Relaxed crystal structures

CaBe2Sb2 (P-3m1), relaxed in r2SCAN+rVV10:
{"group": "P-3m1", "cell": {"a": 4.174, "c": 7.268}, "sites": [["Ca", "1a", 0, 0, 0], ["Be", "2d", "1/3", "2/3", 0.3706], ["Sb", "2d", "1/3", "2/3", 0.7227]]}

CaAl2Sb2 (R-3m), relaxed in r2SCAN+rVV10:
{"group": "R-3m", "cell": {"a": 4.298, "c": 26.418}, "sites": [["Ca", "3a", 0, 0, 0], ["Al", "6c", 0, 0, 0.4518], ["Sb", "6c", 0, 0, 0.2563]]}
